Relaxed structures: PdPtSb2

Films of PdPtSb2 with (10-10) faces were cut to different thicknesses. Each has the bulk's composition, and bare surfaces. The in-plane lattice was held at the bulk's, and all atoms relaxed.

The (10-10) surface of PdPtSb2 (P-3m1), 3.6 Å film, relaxed in r2SCAN:
4
Lattice="4.1315 0 0 0 5.631 0 0 0 15.3828" pbc="T T F"
Sb 0 4.184 6.723
Pd 2.066 0 7.691
Pt 2.066 2.816 7.691
Sb 0 1.447 8.66

The (10-10) surface of PdPtSb2 (P-3m1), 3.6 Å film, relaxed in PBEsol:
4
Lattice="4.1258 0 0 0 5.5344 0 0 0 15.3828" pbc="T T F"
Sb 0 4.127 6.726
Pd 2.063 0 7.691
Pt 2.063 2.767 7.691
Sb 0 1.408 8.657

The (10-10) surface of PdPtSb2 (P-3m1), 7.1 Å film, relaxed in r2SCAN:
8
Lattice="4.1315 0 0 0 5.631 0 0 0 18.9571" pbc="T T F"
Sb 0 4.127 6.629
Pt 2.066 2.861 7.821
Pd 2.066 5.627 7.815
Sb 0 1.433 8.744
Sb 2.066 4.198 10.213
Pd 0 0.004 11.142
Pt 0 2.77 11.136
Sb 2.066 1.504 12.328

The (10-10) surface of PdPtSb2 (P-3m1), 7.1 Å film, relaxed in PBEsol:
8
Lattice="4.1258 0 0 0 5.5344 0 0 0 18.9571" pbc="T T F"
Sb 0 4.077 6.637
Pt 2.063 2.801 7.812
Pd 2.063 5.532 7.795
Sb 0 1.395 8.764
Sb 2.063 4.14 10.193
Pt 0 2.733 11.145
Pd 0 0.002 11.162
Sb 2.063 1.458 12.32

The (10-10) surface of PdPtSb2 (P-3m1), 10.7 Å film, relaxed in r2SCAN:
12
Lattice="4.1315 0 0 0 5.631 0 0 0 22.5313" pbc="T T F"
Sb 0 4.101 6.676
Pd 2.066 5.603 7.81
Pt 2.066 2.829 7.853
Sb 0 1.401 8.806
Sb 2.066 4.194 10.154
Pd 0 0 11.266
Pt 0 2.816 11.266
Sb 2.066 1.437 12.377
Sb 0 4.23 13.725
Pd 2.066 0.028 14.722
Pt 2.066 2.802 14.678
Sb 0 1.53 15.856

The (10-10) surface of PdPtSb2 (P-3m1), 10.7 Å film, relaxed in PBEsol:
12
Lattice="4.1258 0 0 0 5.5344 0 0 0 22.5313" pbc="T T F"
Sb 0 4.029 6.688
Pd 2.063 5.496 7.784
Pt 2.063 2.757 7.855
Sb 0 1.341 8.819
Sb 2.063 4.129 10.146
Pd 0 0 11.266
Pt 0 2.767 11.266
Sb 2.063 1.405 12.385
Sb 0 4.193 13.713
Pd 2.063 0.038 14.747
Pt 2.063 2.778 14.676
Sb 0 1.506 15.843

The (10-10) surface of PdPtSb2 (P-3m1), 14.3 Å film, relaxed in r2SCAN:
16
Lattice="4.1315 0 0 0 5.631 0 0 0 26.1056" pbc="T T F"
Sb 0 4.495 6.646
Pt 2.066 3.151 7.752
Pd 2.066 0.28 7.89
Sb 0 1.771 8.711
Sb 2.066 4.43 10.169
Pt 0 2.9 11.159
Pd 0 0.057 11.632
Sb 2.066 1.628 12.396
Sb 0 4.003 13.71
Pd 2.066 5.574 14.473
Pt 2.066 2.731 14.947
Sb 0 1.201 15.937
Sb 2.066 3.86 17.395
Pd 0 5.351 18.216
Pt 0 2.48 18.354
Sb 2.066 1.136 19.459

The (10-10) surface of PdPtSb2 (P-3m1), 14.3 Å film, relaxed in PBEsol:
16
Lattice="4.1258 0 0 0 5.5344 0 0 0 26.1056" pbc="T T F"
Sb 0 4.105 6.68
Pd 2.063 0.012 7.824
Pt 2.063 2.804 7.831
Sb 0 1.41 8.831
Sb 2.063 4.143 10.148
Pd 0 0.012 11.296
Pt 0 2.768 11.269
Sb 2.063 1.419 12.449
Sb 0 4.116 13.656
Pt 2.063 2.766 14.836
Pd 2.063 5.523 14.809
Sb 0 1.391 15.958
Sb 2.063 4.124 17.274
Pt 0 2.731 18.275
Pd 0 5.522 18.281
Sb 2.063 1.43 19.425
